Relaxed structures from a DFT study of OH on Te's site in free-standing monolayer 2H-MoTe2

They can include metastable forms and reference structures, such as a clean host or a free molecule. Learned potentials proposed many of the starting structures, and made any amorphous part.

A slab (HMo81OTe161, net moment 1 μB), relaxed in r2SCAN+rVV10:
244
Lattice="31.8562 0 0 -15.9281 27.5883 0 0 0 20" pbc="T T F"
Te 0.081 1.997 7.957
Te 3.569 2.05 8.218
Te 1.78 5.077 8.22
Te -14.15 26.538 8.218
Te 14.19 26.573 8.22
Te 7.092 2.043 8.285
Te 10.624 2.044 8.314
Te 14.159 2.044 8.328
Te 17.693 2.045 8.329
Te 21.226 2.048 8.313
Te 24.758 2.057 8.27
Te 28.331 2.113 8.272
Te -1.823 5.061 8.272
Te 5.321 5.104 8.271
Te 8.855 5.109 8.31
Te 12.39 5.11 8.328
Te 15.925 5.11 8.333
Te 19.458 5.111 8.329
Te 22.989 5.113 8.319
Te 26.507 5.131 8.263
Te -3.561 8.184 8.27
Te -0.015 8.159 8.252
Te 3.535 8.153 8.29
Te 7.081 8.17 8.308
Te 10.62 8.174 8.326
Te 14.157 8.175 8.336
Te 17.694 8.176 8.338
Te 21.229 8.179 8.329
Te 24.764 8.187 8.319
Te -5.319 11.247 8.312
Te -1.778 11.231 8.307
Te 1.766 11.227 8.297
Te 5.308 11.228 8.312
Te 8.849 11.237 8.326
Te 12.388 11.24 8.335
Te 15.926 11.241 8.339
Te 19.463 11.242 8.338
Te 23 11.246 8.329
Te -7.083 14.309 8.329
Te -3.543 14.305 8.318
Te -0.002 14.3 8.313
Te 3.539 14.297 8.319
Te 7.08 14.3 8.325
Te 10.62 14.305 8.331
Te 14.158 14.305 8.335
Te 17.696 14.305 8.337
Te 21.234 14.307 8.333
Te -8.85 17.37 8.328
Te -5.309 17.37 8.325
Te -1.769 17.368 8.323
Te 1.772 17.367 8.322
Te 5.313 17.368 8.323
Te 8.853 17.372 8.325
Te 12.391 17.372 8.327
Te 15.929 17.369 8.327
Te 19.467 17.368 8.328
Te -10.617 20.431 8.314
Te -7.076 20.432 8.32
Te -3.536 20.433 8.323
Te 0.003 20.434 8.324
Te 3.544 20.435 8.322
Te 7.086 20.44 8.319
Te 10.628 20.443 8.313
Te 14.163 20.436 8.309
Te 17.701 20.43 8.311
Te -12.382 23.49 8.285
Te -8.841 23.493 8.301
Te -5.303 23.497 8.315
Te -1.766 23.499 8.323
Te 1.772 23.501 8.324
Te 5.313 23.505 8.313
Te 8.858 23.51 8.298
Te 12.404 23.515 8.291
Te 15.938 23.493 8.272
Te -10.598 26.555 8.257
Te -7.068 26.563 8.3
Te -3.535 26.565 8.32
Te 0.001 26.566 8.325
Te 3.538 26.569 8.318
Te 7.082 26.578 8.308
Te 10.625 26.586 8.253
Mo 0.045 0.114 9.939
Mo -1.503 2.911 9.93
Mo 1.693 2.969 9.939
Mo 3.528 0.007 10.009
Mo 28.358 0.014 10.008
Mo 0.008 6.088 10.008
Mo 7.069 0 10.075
Mo 10.615 0 10.106
Mo 14.157 -0.001 10.119
Mo 17.699 -0.002 10.119
Mo 21.238 0.007 10.106
Mo 24.809 0.024 10.075
Mo 5.296 3.061 10.06
Mo 8.841 3.062 10.099
Mo 12.383 3.064 10.118
Mo 15.924 3.065 10.125
Mo 19.466 3.065 10.12
Mo 23.007 3.052 10.101
Mo 26.494 3.113 10.061
Mo 3.526 6.076 10.057
Mo 7.067 6.118 10.094
Mo 10.613 6.128 10.117
Mo 14.153 6.13 10.128
Mo 17.692 6.13 10.129
Mo 21.228 6.134 10.12
Mo 24.771 6.134 10.1
Mo 28.249 6.153 10.061
Mo -5.298 9.203 10.101
Mo -1.775 9.156 10.074
Mo 1.749 9.163 10.072
Mo 5.299 9.173 10.096
Mo 8.842 9.187 10.115
Mo 12.383 9.194 10.128
Mo 15.924 9.197 10.133
Mo 19.465 9.198 10.13
Mo 23 9.202 10.12
Mo 0.002 12.246 10.096
Mo 3.533 12.24 10.102
Mo -7.08 12.263 10.12
Mo -3.546 12.257 10.106
Mo 7.072 12.25 10.115
Mo 10.615 12.26 10.125
Mo 14.155 12.263 10.131
Mo 17.694 12.264 10.133
Mo 21.235 12.267 10.129
Mo -8.851 15.33 10.125
Mo -5.308 15.327 10.119
Mo -1.769 15.319 10.112
Mo 1.768 15.317 10.111
Mo 5.308 15.32 10.115
Mo 8.849 15.327 10.121
Mo 12.388 15.331 10.125
Mo 15.927 15.332 10.128
Mo 19.466 15.331 10.128
Mo -10.62 18.398 10.119
Mo -7.079 18.394 10.119
Mo -3.539 18.391 10.118
Mo 0.003 18.389 10.117
Mo 3.543 18.39 10.116
Mo 7.084 18.396 10.115
Mo 10.624 18.404 10.115
Mo 14.162 18.403 10.116
Mo 17.697 18.399 10.117
Mo -12.39 21.466 10.099
Mo -8.851 21.461 10.106
Mo -5.31 21.459 10.114
Mo -1.768 21.456 10.118
Mo 1.774 21.457 10.117
Mo 5.316 21.464 10.111
Mo 8.864 21.474 10.103
Mo 12.403 21.478 10.096
Mo 15.933 21.474 10.095
Mo -14.161 24.536 10.061
Mo -10.624 24.532 10.076
Mo -7.082 24.524 10.099
Mo -3.541 24.522 10.114
Mo 0.001 24.523 10.118
Mo 3.547 24.526 10.113
Mo 7.093 24.529 10.097
Mo 10.637 24.558 10.072
Mo 14.199 24.562 10.057
O 0.1 1.986 11.075
Te -1.751 4.979 11.75
Te 3.457 2.038 11.799
Te 28.438 2.093 11.75
Te 1.715 4.989 11.793
Te -0.012 8.093 11.848
Te -14.195 26.641 11.8
Te -10.657 26.588 11.849
Te 10.683 26.617 11.849
Te 14.234 26.674 11.794
Te 7.05 2.039 11.873
Te 10.604 2.041 11.903
Te 14.152 2.041 11.915
Te 17.699 2.041 11.915
Te 21.246 2.043 11.906
Te 24.801 2.049 11.889
Te 5.283 5.085 11.872
Te 8.832 5.1 11.898
Te 12.379 5.105 11.916
Te 15.924 5.106 11.922
Te 19.468 5.106 11.918
Te 23.011 5.102 11.896
Te 26.544 5.11 11.889
Te 3.509 8.12 11.86
Te -3.533 8.151 11.889
Te 7.061 8.156 11.897
Te 10.607 8.168 11.915
Te 14.152 8.172 11.924
Te 17.696 8.173 11.924
Te 21.24 8.173 11.919
Te 24.785 8.175 11.896
Te -5.305 11.233 11.906
Te -1.768 11.202 11.876
Te 1.759 11.197 11.882
Te 5.295 11.213 11.897
Te 8.838 11.231 11.912
Te 12.382 11.239 11.922
Te 15.925 11.241 11.927
Te 19.468 11.241 11.924
Te 23.01 11.241 11.918
Te -7.076 14.305 11.915
Te -3.536 14.294 11.907
Te -0.001 14.283 11.9
Te 3.535 14.285 11.901
Te 7.074 14.297 11.91
Te 10.615 14.307 11.918
Te 14.155 14.311 11.922
Te 17.696 14.311 11.924
Te 21.238 14.31 11.923
Te -8.85 17.377 11.915
Te -5.308 17.37 11.913
Te -1.767 17.362 11.908
Te 1.772 17.361 11.907
Te 5.313 17.368 11.908
Te 8.853 17.378 11.91
Te 12.391 17.384 11.912
Te 15.927 17.383 11.916
Te 19.466 17.381 11.916
Te -10.624 20.45 11.903
Te -7.083 20.443 11.907
Te -3.54 20.436 11.91
Te 0.004 20.433 11.91
Te 3.549 20.438 11.907
Te 7.094 20.45 11.901
Te 10.634 20.461 11.898
Te 14.165 20.46 11.897
Te 17.697 20.455 11.898
Te -12.399 23.529 11.873
Te -8.863 23.516 11.886
Te -5.317 23.506 11.903
Te -1.77 23.501 11.91
Te 1.778 23.502 11.908
Te 5.328 23.512 11.901
Te 8.88 23.532 11.883
Te 15.936 23.535 11.873
Te 12.421 23.554 11.861
Te -7.099 26.572 11.886
Te -3.548 26.566 11.907
Te 0.001 26.565 11.913
Te 3.551 26.568 11.908
Te 7.113 26.584 11.877
H 0.128 1.97 12.043

A slab (HMo36OTe71, charge -1, net moment 2 μB), relaxed in rev-vdW-DF2:
109
Lattice="21.2289 0 0 -10.6145 18.3848 0 0 0 20" pbc="T T F"
Te -0.051 1.904 7.944
Te 17.69 2.033 8.295
Te 3.515 2.086 8.35
Te 0.008 8.257 8.26
Te -8.863 17.318 8.297
Te 5.292 17.345 8.338
Te 8.816 17.285 8.285
Te -5.316 17.368 8.34
Te 7.08 2.047 8.362
Te 10.621 2.045 8.391
Te 14.164 2.04 8.378
Te -1.744 5.074 8.356
Te 1.773 5.065 8.402
Te 5.316 5.115 8.354
Te 8.846 5.099 8.406
Te 12.39 5.099 8.398
Te 15.935 5.097 8.359
Te -3.514 8.167 8.378
Te 3.529 8.182 8.362
Te 7.065 8.164 8.408
Te 10.615 8.153 8.4
Te 14.167 8.156 8.403
Te -5.305 11.225 8.383
Te 5.303 11.228 8.383
Te 8.84 11.209 8.396
Te 12.387 11.209 8.394
Te -1.775 11.254 8.386
Te 1.773 11.251 8.394
Te -7.078 14.281 8.371
Te -3.545 14.307 8.377
Te -0.005 14.313 8.373
Te 3.53 14.3 8.377
Te 7.062 14.266 8.365
Te 10.609 14.256 8.353
Te -1.775 17.373 8.389
Te 1.765 17.367 8.38
Mo 21.175 0.071 10.007
Mo -1.601 2.826 10.039
Mo 1.453 2.784 10.035
H -0.072 3.854 9.954
Mo -0.006 6.341 10.125
Mo -7.122 18.379 10.108
Mo 7.094 18.372 10.106
Mo 7.044 0.013 10.176
Mo 10.619 0.005 10.194
Mo 8.84 3.04 10.2
Mo 5.335 3.093 10.167
Mo 12.403 3.053 10.199
Mo 15.972 3.052 10.161
Mo 7.063 6.114 10.203
Mo 10.622 6.118 10.211
Mo 14.179 6.1 10.196
Mo 17.699 6.101 10.16
Mo 3.593 6.16 10.169
Mo -5.28 9.187 10.195
Mo -1.722 9.19 10.175
Mo 1.739 9.179 10.177
Mo 5.275 9.201 10.199
Mo 8.848 9.175 10.209
Mo 12.386 9.171 10.207
Mo -7.073 12.248 10.193
Mo 7.069 12.248 10.196
Mo 10.614 12.243 10.192
Mo -3.554 12.267 10.19
Mo -0.005 12.283 10.188
Mo 3.552 12.269 10.193
Mo -5.323 15.337 10.171
Mo -1.773 15.323 10.188
Mo 1.763 15.325 10.188
Mo 5.314 15.323 10.172
Mo 8.846 15.296 10.152
Mo 12.357 15.313 10.151
Mo 3.558 18.377 10.175
O -0.086 1.838 11.032
Te 1.709 4.972 11.83
Te 17.819 2.017 11.931
Te 3.39 2.069 11.876
Te -1.683 4.974 11.869
Te -8.939 17.436 11.895
Te 8.89 17.405 11.908
Te 7.042 2.038 12.002
Te 10.622 2.039 12.008
Te 14.207 2.034 11.983
Te 5.281 5.093 12.01
Te 8.837 5.091 12.007
Te 12.404 5.092 12.01
Te 15.974 5.076 11.99
Te -3.492 8.134 11.978
Te 3.506 8.156 12.004
Te 7.054 8.161 12.003
Te 10.617 8.156 12.022
Te 14.18 8.15 12
Te -5.303 11.229 12.006
Te -1.773 11.239 11.984
Te 1.768 11.237 11.98
Te 5.301 11.235 12.012
Te 8.843 11.228 12.005
Te 12.387 11.227 12.004
Te -7.1 14.322 11.976
Te -3.56 14.319 11.99
Te -0.005 14.313 12.004
Te 3.546 14.315 11.993
Te 7.085 14.309 11.985
Te 10.609 14.303 11.981
Te -5.376 17.397 11.961
Te -1.793 17.376 11.984
Te 1.784 17.37 11.993
Te 5.354 17.376 11.964
Te 0.005 8.199 12.056

A slab (HMo81OTe161, charge -1, net moment 2 μB), relaxed in r2SCAN+rVV10:
244
Lattice="31.8562 0 0 -15.9281 27.5883 0 0 0 20" pbc="T T F"
Te -0.073 1.885 7.936
Te 28.305 2.027 8.304
Te 0.017 8.28 8.293
Te -14.179 26.523 8.308
Te 14.118 26.475 8.297
Te 10.623 2.045 8.446
Te 21.244 2.042 8.446
Te 24.785 2.037 8.41
Te 3.517 2.098 8.374
Te 7.087 2.051 8.395
Te -1.74 5.075 8.366
Te 1.781 5.062 8.425
Te 5.325 5.129 8.384
Te 23.017 5.103 8.436
Te 26.561 5.1 8.381
Te -3.509 8.174 8.412
Te 3.54 8.203 8.396
Te 24.796 8.165 8.443
Te -5.301 11.239 8.44
Te -1.769 11.273 8.431
Te 1.783 11.276 8.444
Te 5.314 11.262 8.441
Te 0.002 14.334 8.443
Te -10.62 20.428 8.44
Te 10.607 20.413 8.44
Te 14.15 20.405 8.433
Te 17.698 20.412 8.431
Te -12.392 23.487 8.401
Te -8.852 23.501 8.423
Te -5.311 23.506 8.446
Te 5.3 23.498 8.446
Te 8.832 23.482 8.424
Te 12.366 23.455 8.393
Te 15.918 23.455 8.375
Te 10.592 26.535 8.364
Te -10.625 26.571 8.366
Te -7.085 26.574 8.437
Te 7.069 26.558 8.425
Te 14.161 2.044 8.466
Te 17.702 2.043 8.464
Te 8.85 5.108 8.453
Te 12.39 5.107 8.467
Te 15.932 5.106 8.471
Te 19.475 5.105 8.464
Te 7.071 8.187 8.457
Te 10.616 8.171 8.465
Te 14.159 8.168 8.478
Te 17.703 8.167 8.475
Te 21.248 8.166 8.46
Te 8.848 11.241 8.466
Te 12.388 11.231 8.477
Te 15.931 11.229 8.477
Te 19.474 11.228 8.473
Te 23.016 11.23 8.461
Te -7.075 14.302 8.463
Te -3.539 14.322 8.452
Te 3.542 14.331 8.452
Te 7.078 14.311 8.467
Te 10.617 14.297 8.47
Te 14.158 14.291 8.473
Te 17.701 14.291 8.472
Te 21.242 14.294 8.467
Te -8.848 17.366 8.46
Te -5.311 17.378 8.458
Te -1.772 17.387 8.459
Te 1.768 17.387 8.461
Te 5.307 17.38 8.46
Te 8.844 17.363 8.462
Te 12.384 17.352 8.46
Te 15.928 17.351 8.457
Te 19.47 17.356 8.459
Te -7.082 20.439 8.452
Te -3.542 20.445 8.459
Te -0.003 20.447 8.461
Te 3.534 20.442 8.459
Te 7.07 20.43 8.452
Te -1.772 23.508 8.461
Te 1.766 23.506 8.46
Te -3.539 26.57 8.454
Te 0 26.57 8.462
Te 3.537 26.567 8.455
H -0.097 3.814 9.937
Mo 31.788 0.062 9.999
Mo -1.613 2.818 10.028
Mo 1.415 2.76 10.019
Mo -0.007 6.347 10.128
Mo -12.438 27.581 10.109
Mo 12.4 27.569 10.106
Mo 7.037 0.014 10.196
Mo 10.613 0.005 10.238
Mo 21.25 -0.003 10.236
Mo 8.838 3.043 10.23
Mo 5.347 3.106 10.179
Mo 23.034 3.058 10.224
Mo 26.604 3.053 10.166
Mo 7.062 6.125 10.228
Mo 21.26 6.119 10.249
Mo 24.811 6.1 10.215
Mo 28.33 6.093 10.164
Mo 3.603 6.173 10.181
Mo -5.275 9.185 10.222
Mo -1.721 9.203 10.195
Mo 1.749 9.195 10.199
Mo 5.279 9.224 10.23
Mo 23.027 9.18 10.247
Mo -7.065 12.249 10.249
Mo -3.542 12.27 10.235
Mo -0.002 12.292 10.229
Mo 3.557 12.289 10.24
Mo -1.766 15.341 10.248
Mo 1.768 15.342 10.249
Mo -10.621 18.394 10.247
Mo 14.157 18.381 10.245
Mo 17.696 18.385 10.244
Mo 12.382 21.446 10.219
Mo 15.922 21.448 10.209
Mo -8.862 21.467 10.232
Mo -5.316 21.468 10.246
Mo 5.309 21.463 10.248
Mo 8.848 21.453 10.234
Mo 19.458 21.46 10.218
Mo -10.639 24.543 10.189
Mo -7.094 24.525 10.226
Mo -3.548 24.529 10.248
Mo 3.542 24.525 10.249
Mo 7.081 24.522 10.226
Mo 10.623 24.514 10.189
Mo 14.152 24.493 10.157
Mo 17.66 24.522 10.155
Mo 8.869 27.574 10.193
Mo 14.157 -0.002 10.256
Mo 17.702 0 10.255
Mo 12.385 3.059 10.255
Mo 15.935 3.061 10.262
Mo 19.483 3.058 10.252
Mo 10.616 6.127 10.255
Mo 14.162 6.121 10.266
Mo 17.708 6.121 10.264
Mo 8.846 9.197 10.254
Mo 12.384 9.186 10.268
Mo 15.934 9.187 10.271
Mo 19.482 9.182 10.264
Mo 7.074 12.265 10.255
Mo 10.616 12.259 10.266
Mo 14.161 12.251 10.27
Mo 17.704 12.25 10.268
Mo 21.249 12.251 10.261
Mo -8.846 15.323 10.256
Mo -5.307 15.335 10.252
Mo 5.306 15.343 10.256
Mo 8.849 15.327 10.261
Mo 12.387 15.319 10.263
Mo 15.93 15.317 10.262
Mo 19.472 15.318 10.26
Mo -7.082 18.398 10.251
Mo -3.544 18.402 10.253
Mo -0.003 18.407 10.255
Mo 3.54 18.404 10.256
Mo 7.077 18.396 10.254
Mo 10.616 18.387 10.25
Mo -1.773 21.466 10.255
Mo 1.768 21.466 10.255
Mo -0.001 24.528 10.256
O -0.117 1.816 11.026
Te 1.708 4.957 11.802
Te 28.45 2.01 11.917
Te 3.377 2.078 11.851
Te -1.674 4.961 11.852
Te 14.198 26.607 11.893
Te -14.262 26.651 11.88
Te 7.031 2.042 12.01
Te 10.597 2.04 12.038
Te 21.273 2.039 12.031
Te 24.848 2.034 11.981
Te 5.276 5.099 12.011
Te 8.822 5.094 12.024
Te 19.491 5.099 12.048
Te 23.051 5.092 12.025
Te 26.614 5.071 11.986
Te -3.479 8.121 11.976
Te 24.823 8.144 12.015
Te 3.508 8.16 12.011
Te 7.046 8.17 12.02
Te 21.265 8.158 12.047
Te -5.286 11.215 12.031
Te -1.762 11.233 12.008
Te 1.772 11.238 12.001
Te 5.297 11.241 12.043
Te 23.029 11.221 12.045
Te -7.069 14.296 12.043
Te -3.534 14.305 12.038
Te 0 14.312 12.041
Te 3.535 14.316 12.046
Te 7.072 14.307 12.049
Te -8.851 17.375 12.044
Te -5.313 17.378 12.046
Te -1.773 17.379 12.046
Te 1.767 17.381 12.047
Te 8.848 17.374 12.05
Te 12.388 17.371 12.047
Te 15.929 17.371 12.045
Te 19.468 17.374 12.043
Te -3.55 20.448 12.045
Te 3.541 20.447 12.048
Te 7.084 20.445 12.04
Te 10.622 20.441 12.03
Te 14.159 20.442 12.019
Te 17.691 20.449 12.018
Te -10.635 20.455 12.026
Te -7.095 20.452 12.034
Te -12.426 23.543 11.976
Te -8.887 23.529 12.008
Te -5.333 23.516 12.035
Te -1.779 23.511 12.046
Te 1.773 23.51 12.048
Te 5.322 23.51 12.036
Te 8.868 23.512 12.009
Te 12.4 23.514 11.987
Te 15.918 23.518 11.975
Te -10.704 26.608 11.961
Te -7.126 26.582 12.003
Te -3.557 26.571 12.042
Te 3.556 26.57 12.04
Te 7.113 26.57 12.012
Te 10.671 26.576 11.959
Te 14.154 2.04 12.05
Te 17.712 2.041 12.05
Te 12.378 5.1 12.052
Te 15.934 5.101 12.059
Te 0.013 8.2 12.051
Te 10.602 8.164 12.054
Te 14.156 8.164 12.061
Te 17.71 8.163 12.059
Te 8.837 11.234 12.052
Te 12.383 11.231 12.06
Te 15.932 11.23 12.064
Te 19.481 11.227 12.057
Te 10.614 14.302 12.059
Te 14.159 14.3 12.058
Te 17.703 14.299 12.057
Te 21.246 14.298 12.053
Te 5.308 17.381 12.052
Te -0.004 20.447 12.05
Te 0.001 26.57 12.05

A slab (HMo36OTe71, charge -2, net moment 1 μB), relaxed in rev-vdW-DF2:
109
Lattice="21.2289 0 0 -10.6145 18.3848 0 0 0 20" pbc="T T F"
Te -0.006 2.045 7.75
Te 7.073 2.048 8.221
Te 10.613 2.044 8.24
Te 14.154 2.043 8.216
Te 3.496 2.11 8.229
Te 17.72 2.088 8.208
Te -1.792 5.059 8.207
Te 1.807 5.069 8.211
Te 5.327 5.12 8.209
Te 15.914 5.112 8.215
Te -3.537 8.169 8.217
Te 0.001 8.16 8.193
Te 3.541 8.172 8.219
Te -5.308 11.235 8.24
Te -1.772 11.232 8.237
Te 1.768 11.23 8.241
Te 5.309 11.235 8.248
Te -7.081 14.299 8.22
Te -3.55 14.305 8.24
Te -0.005 14.302 8.226
Te 3.541 14.303 8.241
Te 7.076 14.297 8.219
Te 10.613 14.278 8.21
Te -8.925 17.368 8.23
Te -5.328 17.375 8.195
Te -1.781 17.371 8.24
Te 1.77 17.368 8.238
Te 5.316 17.369 8.193
Te 8.893 17.35 8.208
Te 8.847 5.104 8.258
Te 12.381 5.104 8.259
Te 7.075 8.173 8.263
Te 10.613 8.173 8.253
Te 14.155 8.175 8.259
Te 8.844 11.236 8.263
Te 12.388 11.236 8.258
Mo -0.044 0.353 9.887
Mo -1.474 2.895 9.883
Mo 1.442 2.919 9.888
Mo 3.511 0.017 9.972
Mo 7.041 0.01 10.031
Mo 10.611 0.007 10.044
Mo 14.177 0.008 10.028
Mo 17.712 0.004 9.968
Mo 5.339 3.108 10.027
Mo 15.899 3.086 10.02
Mo 0.006 6.108 9.969
Mo 3.593 6.141 10.025
Mo 17.662 6.135 10.02
Mo -1.762 9.167 10.028
Mo 1.761 9.164 10.03
Mo -3.545 12.256 10.044
Mo -0.004 12.265 10.039
Mo 3.537 12.257 10.046
Mo -5.333 15.346 10.031
Mo -1.77 15.321 10.039
Mo 1.759 15.32 10.039
Mo 5.326 15.342 10.03
Mo 8.859 15.271 10.025
Mo 12.365 15.272 10.026
Mo 8.838 3.043 10.053
Mo 12.393 3.041 10.05
Mo 7.07 6.119 10.058
Mo 10.613 6.134 10.064
Mo 14.164 6.122 10.052
Mo -5.281 9.195 10.05
Mo 5.282 9.192 10.055
Mo 8.851 9.19 10.066
Mo 12.378 9.192 10.063
Mo -7.061 12.273 10.053
Mo 7.065 12.279 10.055
Mo 10.62 12.268 10.058
O -0.011 2.047 11.257
Te 3.389 2.09 11.725
Te 17.828 2.069 11.737
Te -1.722 4.976 11.739
Te 1.733 4.988 11.741
Te -8.962 17.471 11.724
Te 8.927 17.455 11.744
Te -0.001 8.101 11.822
Te -1.766 11.218 11.836
Te 1.76 11.217 11.836
Te -3.557 14.316 11.836
Te 3.548 14.317 11.836
Te -5.377 17.403 11.825
Te -1.793 17.372 11.837
Te 1.785 17.37 11.836
Te 5.366 17.4 11.822
Te 7.044 2.038 11.856
Te 10.616 2.036 11.86
Te 14.187 2.034 11.852
Te 5.298 5.104 11.87
Te 8.841 5.094 11.86
Te 12.393 5.094 11.854
Te 15.942 5.095 11.852
Te -3.512 8.145 11.851
Te 3.515 8.149 11.858
Te 7.064 8.17 11.859
Te 10.615 8.171 11.878
Te 14.169 8.17 11.854
Te -5.299 11.237 11.86
Te 5.3 11.24 11.859
Te 8.841 11.248 11.859
Te 12.393 11.247 11.86
Te -7.087 14.33 11.857
Te -0.005 14.302 11.851
Te 7.083 14.332 11.857
Te 10.612 14.312 11.868
H -0.009 2.044 12.25
